Relaxed structures: AgHg2GaS4

In AgHg2GaS4, every Ag atom was replaced by Na, Cu or Au. Each began in the structure of AgHg2GaS4, and the atoms and the lattice relaxed within its symmetry.

AgHg2GaS4 (I-42m), relaxed in PBEsol (GPAW):
{"group": "I-42m", "cell": {"a": 5.773, "c": 11.215}, "sites": [["Ag", "2a", 0, 0, 0], ["Ga", "2b", 0, 0, 0.5], ["Hg", "4d", 0, 0.5, 0.25], ["S", "8i", 0.2355, 0.2355, 0.6145]]}

AgHg2GaS4 (I-42m), relaxed in BLYP (VASP):
{"group": "I-42m", "cell": {"a": 6.015, "c": 11.624}, "sites": [["Ag", "2a", 0, 0, 0], ["Ga", "2b", 0, 0, 0.5], ["Hg", "4d", 0, 0.5, 0.25], ["S", "8i", 0.2302, 0.2302, 0.6134]]}

AgHg2GaS4 (I-42m), relaxed in LDA (SIESTA):
{"group": "I-42m", "cell": {"a": 5.741, "c": 11.016}, "sites": [["Ag", "2a", 0, 0, 0], ["Ga", "2b", 0, 0, 0.5], ["Hg", "4d", 0, 0.5, 0.25], ["S", "8i", 0.2357, 0.2357, 0.6143]]}

NaHg2GaS4 (I-42m), relaxed in PBEsol (GPAW):
{"group": "I-42m", "cell": {"a": 6.088, "c": 10.514}, "sites": [["Ga", "2b", 0, 0, 0.5], ["Hg", "4d", 0, 0.5, 0.25], ["Na", "2a", 0, 0, 0], ["S", "8i", 0.2225, 0.2225, 0.6202]]}

NaHg2GaS4 (I-42m), relaxed in BLYP (VASP):
{"group": "I-42m", "cell": {"a": 6.223, "c": 11.154}, "sites": [["Ga", "2b", 0, 0, 0.5], ["Hg", "4d", 0, 0.5, 0.25], ["Na", "2a", 0, 0, 0], ["S", "8i", 0.2212, 0.2212, 0.6168]]}

CuHg2GaS4 (I-42m), relaxed in PBEsol (GPAW):
{"group": "I-42m", "cell": {"a": 5.528, "c": 11.443}, "sites": [["Cu", "2a", 0, 0, 0], ["Ga", "2b", 0, 0, 0.5], ["Hg", "4d", 0, 0.5, 0.25], ["S", "8i", 0.2474, 0.2474, 0.1076]]}

CuHg2GaS4 (I-42m), relaxed in BLYP (VASP):
{"group": "I-42m", "cell": {"a": 5.744, "c": 11.876}, "sites": [["Cu", "2a", 0, 0, 0], ["Ga", "2b", 0, 0, 0.5], ["Hg", "4d", 0, 0.5, 0.25], ["S", "8i", 0.2486, 0.2486, 0.6061]]}

CuHg2GaS4 (I-42m), relaxed in HSE06 (VASP):
{"group": "I-42m", "cell": {"a": 5.601, "c": 11.352}, "sites": [["Cu", "2a", 0, 0, 0], ["Ga", "2b", 0, 0, 0.5], ["Hg", "4d", 0, 0.5, 0.25], ["S", "8i", 0.2457, 0.2457, 0.6083]]}

AuHg2GaS4 (I-42m), relaxed in PBEsol (GPAW) (doubtful):
{"group": "I-42m", "cell": {"a": 5.731, "c": 11.357}, "sites": [["Au", "2a", 0, 0, 0], ["Ga", "2b", 0, 0, 0.5], ["Hg", "4d", 0, 0.5, 0.25], ["S", "8i", 0.2376, 0.2376, 0.6139]]}

AuHg2GaS4 (I-42m), relaxed in BLYP (VASP):
{"group": "I-42m", "cell": {"a": 5.966, "c": 11.766}, "sites": [["Au", "2a", 0, 0, 0], ["Ga", "2b", 0, 0, 0.5], ["Hg", "4d", 0, 0.5, 0.25], ["S", "8i", 0.2335, 0.2335, 0.6121]]}

AuHg2GaS4 (I-42m), relaxed in HSE06 (VASP):
{"group": "I-42m", "cell": {"a": 5.77, "c": 11.315}, "sites": [["Au", "2a", 0, 0, 0], ["Ga", "2b", 0, 0, 0.5], ["Hg", "4d", 0, 0.5, 0.25], ["S", "8i", 0.2329, 0.2329, 0.6139]]}

AuHg2GaS4 (I-42m), relaxed in LDA (SIESTA):
{"group": "I-42m", "cell": {"a": 5.697, "c": 11.167}, "sites": [["Au", "2a", 0, 0, 0], ["Ga", "2b", 0, 0, 0.5], ["Hg", "4d", 0, 0.5, 0.25], ["S", "8i", 0.2372, 0.2372, 0.6141]]}

NaHg2GaS4 (I-42m), held on the lattice of AgHg2GaS4, relaxed in PBEsol (GPAW):
{"group": "I-42m", "cell": {"a": 5.773, "c": 11.215}, "sites": [["Ga", "2b", 0, 0, 0.5], ["Hg", "4d", 0, 0.5, 0.25], ["Na", "2a", 0, 0, 0], ["S", "8i", 0.2262, 0.2262, 0.6192]]}

NaHg2GaS4 (I-42m), held on the lattice of AgHg2GaS4, relaxed in BLYP (VASP):
{"group": "I-42m", "cell": {"a": 6.015, "c": 11.624}, "sites": [["Ga", "2b", 0, 0, 0.5], ["Hg", "4d", 0, 0.5, 0.25], ["Na", "2a", 0, 0, 0], ["S", "8i", 0.2236, 0.2236, 0.6164]]}

NaHg2GaS4 (I-42m), held on the lattice of AgHg2GaS4, relaxed in HSE06 (VASP):
{"group": "I-42m", "cell": {"a": 5.85, "c": 11.159}, "sites": [["Ga", "2b", 0, 0, 0.5], ["Hg", "4d", 0, 0.5, 0.25], ["Na", "2a", 0, 0, 0], ["S", "8i", 0.2229, 0.2229, 0.6185]]}
